Computed properties of V8CrRe (C2/m)

V8CrRe was modelled from V9Mo (C2/m; itself a constructed crystal) by replacing 11.1% of the V by Ta in an ordered pattern, then replacing Ta by Cr, then replacing Mo by Re.

Method
Structure relaxed by r2SCAN in our DFT code. Relaxed separately: the hybrid HSE06 (our DFT code), PBEsol (our DFT code) and the machine-learned potential MACE-MPA-0.

Computing times, on virtual CPUs of a shared AMD EPYC server
Method | k-points | One run
r2SCAN (our DFT code) | 9×9×7 | 2.9 min on 1 CPU
r2SCAN (VASP) | 9×9×7 | not given
PBEsol (our DFT code) | 9×9×7 | 2.1 min on 1 CPU
r2SCAN (our DFT code, second run) | 9×9×7 | 1.7 min on 1 CPU
HSE06 (our DFT code) | 9×9×7 | 1.8 min on 12 CPUs
MACE-MPA-0 | n/a | under 1 s on 1 CPU
One run is the wall time to compute the 10-atom cell from scratch, at fixed geometry with those k-points, plus any analysis of its bands, orbitals and charges, which differs between methods.

The properties listed below are for a state with no moment on Cr. HSE06 tends to make a metal's bands too wide and its moments too large, so a GGA is often nearer to measurement. The density of states is a broadened average over interpolated bands, and can be 20% or more from the value at the Fermi level itself.

Structure
data_V8CrRe
_symmetry_space_group_name_H-M 'C2/m'
_symmetry_Int_Tables_number 12
_cell_length_a 12.079
_cell_length_b 4.195
_cell_length_c 5.232
_cell_angle_alpha 90
_cell_angle_beta 97.97
_cell_angle_gamma 90
loop_
_atom_site_label
_atom_site_fract_x
_atom_site_fract_y
_atom_site_fract_z
Cr1 0 0 0
V1 0.2015 0 0.4004
V2 0.8002 0 0.0964
V3 0.5984 0 0.1911
V4 0.3997 0 0.3022
Re1 0 0 0.5

Stability
At 0 K, PBEsol finds no imaginary vibration at the zone centre.

Properties
Property | Method and value
Formation energy (eV/atom) | r2SCAN gives −0.105, HSE06 gives −0.064, PBEsol gives −0.116, MACE-MPA-0 gives −0.124
Volume per atom (Å³) | r2SCAN gives 13.13, HSE06 gives 12.98, PBEsol gives 12.85, MACE-MPA-0 gives 13.36
Bulk modulus (GPa) | PBEsol gives 225, MACE-MPA-0 gives 224
Density of states at E_F (states/eV per atom) | r2SCAN gives 1.24, HSE06 gives 0.81, PBEsol gives 1.25
Shear modulus (GPa) | PBEsol gives 54, MACE-MPA-0 gives 65
Debye temperature from elasticity (K) | PBEsol gives 364, MACE-MPA-0 gives 402

It has no band gap in r2SCAN, and the states at the Fermi level are mainly V d. It has none in HSE06 either.